Relaxed surfaces of Ti3C2Sb (P63/mmc)

Miller indices refer to the conventional cell with roughly a = 3.2 Å, c = 18.2 Å. A slab's termination, or an adsorbate's site, needn't be the most stable one. Unless it was free, the lattice is the bulk crystal's, which may come from another functional.

A (0001) slab with Sb2Ti beyond the crystal's formula (C4Sb4Ti7), relaxed in r2SCAN:
15
Lattice="3.1754 0 0 -1.5877 2.7499 0 0 0 42.0358" pbc="T T F"
Sb 1.588 0.917 9.702
Ti 0 0 12.028
C 0 1.833 13.135
Ti 1.588 0.917 14.254
Sb 0 0 16.476
Ti 1.588 0.917 18.699
C 0 1.833 19.747
Ti 0 0 21.018
C 1.588 0.917 22.288
Ti 0 1.833 23.336
Sb 0 0 25.559
Ti 0 1.833 27.782
C 1.588 0.917 28.901
Ti 0 0 30.008
Sb 0 1.833 32.334
